Relaxed surfaces of Zn3In2Se6 (Cm)

Miller indices refer to the conventional cell with roughly a = 7.0 Å, b = 12.1 Å, c = 7.0 Å, beta = 109.5°. A slab's termination, or an adsorbate's site, needn't be the most stable one. Unless it was free, the lattice is the bulk crystal's, which may come from another functional.

A (13-3) slab (12 In, 36 Se and 18 Zn atoms), relaxed in r2SCAN+rVV10 with the first 22 atoms held:
66
Lattice="12.0805 0 0 -4.0454 11.4068 0 0 0 24.6746" pbc="T T F"
Se 0.001 4.346 11.2
Se 4.245 9.869 11.229
Se 7.836 9.859 11.241
Zn 6.059 2.713 11.256
In -2.013 8.556 11.286
In 2.015 8.558 11.287
Zn 1.878 2.883 11.391
Zn 10.197 2.869 11.366
Se 4.03 4.192 11.409
Se 8.06 4.197 11.412
Se 0.001 10.169 11.46
Se 2.25 1.309 13.244
Se 6.042 7.193 13.214
Se 5.841 1.299 13.256
Zn 0.019 5.56 13.271
In -4.025 11.404 13.302
In 4.027 11.403 13.301
Zn 4.157 5.716 13.381
Zn 7.918 5.73 13.406
Se -2.01 7.039 13.424
Se 2.02 7.043 13.427
Se 10.087 1.608 13.475
Se 0.003 3.415 6.03
Se 4.07 4.305 7.035
Se 8.02 4.299 7.032
Se -0.013 10.11 7.213
Se 4.036 10.097 7.219
Se 8.032 10.057 7.192
In 1.982 3.03 7.511
In 10.113 3.037 7.525
Zn -2.018 8.963 7.803
Zn 2.019 8.975 7.78
Zn 6.016 8.957 7.875
Se 6.047 1.527 9.177
In 4.01 5.641 9.205
In 8.049 5.634 9.199
Se -1.802 7.013 9.2
Se 1.789 7.028 9.185
Zn 8.065 11.313 9.261
Zn 0.175 11.379 9.29
Zn 3.818 11.394 9.304
Se 2.03 1.333 9.441
Se 10.073 1.324 9.442
Se 6.035 7.223 9.524
Se 0.035 9.916 15.106
Se -0.22 4.127 15.28
Se 8.301 4.147 15.287
In 2.067 2.847 15.354
In 6.028 2.839 15.354
Zn 5.945 8.268 15.377
Zn -1.942 8.63 15.404
Se 4.036 9.883 15.42
Se 7.998 9.861 15.399
Se 4.052 4.501 15.526
Zn 1.949 8.52 15.557
Zn 4.058 0.182 16.741
In 0.158 6.101 16.859
In 7.897 6.086 16.886
Zn 8.234 0.324 17.011
Zn 11.958 0.306 16.997
Se 2.053 1.332 17.461
Se 6.054 1.341 17.473
Se 2.259 7.169 17.506
Se -2.008 7.325 17.536
Se 5.891 7.298 17.567
Se 10.103 1.301 17.916

A (101) slab (12 In, 36 Se and 18 Zn atoms), relaxed in r2SCAN+rVV10 with the first 22 atoms held:
66
Lattice="11.3803 0 0 0 12.0807 0 0 0 24.693" pbc="T T F"
Se 7.042 0 11.209
In 2.832 2.012 11.303
Se 1.53 4.246 11.259
Zn 8.699 6.04 11.261
Se 1.53 7.835 11.259
In 2.832 10.068 11.303
Zn 8.494 1.903 11.391
Se 7.19 4.03 11.423
Se 7.19 8.051 11.423
Zn 8.494 10.178 11.391
Se 1.213 0 11.465
Se 4.199 6.04 13.228
Zn 5.856 0 13.28
Se 10.067 1.794 13.278
In 11.369 4.028 13.322
In 11.369 8.053 13.322
Se 10.067 10.286 13.278
Se 4.346 2.01 13.443
Zn 5.651 4.138 13.411
Zn 5.651 7.943 13.411
Se 4.346 10.071 13.443
Se 9.751 6.04 13.484
Se 7.951 0 6.04
Se 7.077 4.069 7.039
Se 7.077 8.011 7.039
Se 1.33 0 7.186
Se 1.306 4.038 7.218
Se 1.306 8.043 7.218
In 8.352 1.981 7.516
In 8.352 10.1 7.516
Zn 2.437 2.046 7.81
Zn 2.437 10.035 7.81
Zn 2.435 6.04 7.853
Se 4.374 1.791 9.213
In 5.749 4.023 9.211
Se 9.855 6.04 9.184
In 5.749 8.057 9.211
Se 4.374 10.29 9.213
Zn 0.118 0 9.26
Zn 11.378 4.191 9.296
Zn 11.378 7.89 9.296
Se 10.049 2.018 9.444
Se 10.049 10.063 9.444
Se 4.158 6.04 9.522
Se 1.461 0 15.091
Se 7.237 4.262 15.323
Zn 2.918 6.04 15.271
Se 7.237 7.818 15.323
In 8.529 1.983 15.382
Se 1.524 3.996 15.429
Se 1.524 8.085 15.429
In 8.529 10.098 15.382
Se 6.867 0 15.521
Zn 2.911 1.836 15.566
Zn 2.911 10.245 15.566
Zn 11.198 0 16.753
In 5.276 3.883 16.906
In 5.276 8.197 16.906
Zn 11.073 4.171 17.04
Zn 11.073 7.909 17.04
Se 10.038 1.996 17.491
Se 4.016 6.04 17.54
Se 10.038 10.085 17.491
Se 4.156 1.823 17.595
Se 4.156 10.258 17.595
Se 10.118 6.04 17.97

A (010) slab (4 In, 12 Se and 6 Zn atoms), relaxed in r2SCAN+rVV10:
22
Lattice="6.9747 0 0 2.3033 6.5901 0 0 0 24.4049" pbc="T T F"
Se 4.696 1.097 6.488
Se 2.27 3.983 7.1
In 8.848 6.469 7.569
Zn 4.493 3.104 7.688
Se 1.419 0.811 9.13
Zn 8.014 3.245 9.102
Se 5.855 4.296 9.204
Se 4.649 0.848 10.939
Zn 4.799 3.315 11.127
In 0.128 0.032 11.246
Se 2.376 3.999 11.168
In 3.615 0.032 13.159
Se 5.863 3.999 13.237
Zn 1.311 3.315 13.278
Se 1.161 0.848 13.466
Se 2.368 4.296 15.201
Se 4.906 0.811 15.274
Zn 4.526 3.245 15.303
Zn 7.98 3.104 16.717
In 5.36 6.469 16.836
Se 5.757 3.983 17.305
Se 1.209 1.097 17.917

A (22-1) slab (8 In, 24 Se and 12 Zn atoms), relaxed in r2SCAN+rVV10 with the first 19 atoms held:
44
Lattice="6.9748 0 0 -1.184 13.3389 0 0 0 25.7928" pbc="T T F"
In 0 0.65 10.786
Se 2.452 1.464 10.881
Se 5.791 11.398 11.184
Se 3.603 8.236 11.443
Zn 3.387 10.687 11.439
In 1.153 7.474 11.781
Zn 5.749 4.143 12.169
Se 1.157 4.884 12.182
Se 5.56 1.74 12.654
Se 2.304 11.965 13.138
Zn 0.117 10.984 13.273
In 4.639 7.784 13.77
Se 0.116 8.598 13.866
Se 4.639 5.193 14.168
Se 2.451 2.031 14.427
Zn 2.236 4.482 14.423
In 0.002 1.269 14.766
Zn 3.413 11.277 15.153
Se 5.797 12.017 15.166
Se 3.459 7.658 6.843
Se 5.832 11.082 7.112
Zn 3.972 9.818 7.58
Se 1.257 4.229 8.108
In 1.57 6.808 8.154
Se 5.976 1.21 8.394
Zn 6.056 3.612 8.904
Zn -0.171 10.388 9.103
Se 2.306 10.964 9.148
In 3.783 0.14 9.183
Se -0.208 7.935 9.611
Se 4.603 4.907 10.167
Zn 2.421 3.88 10.263
Se 3.29 8.864 15.672
Se 1.124 5.798 16.072
Zn 5.96 4.702 16.36
Se 5.913 2.309 16.841
In 3.39 1.524 16.873
Zn 0.283 11.31 16.986
Se 2.442 12.277 17.181
In 5.072 8.16 17.433
Zn 2.535 4.755 17.686
Se 4.709 5.765 18.202
Se -0.095 9.516 18.412
Se 2.246 2.707 18.756
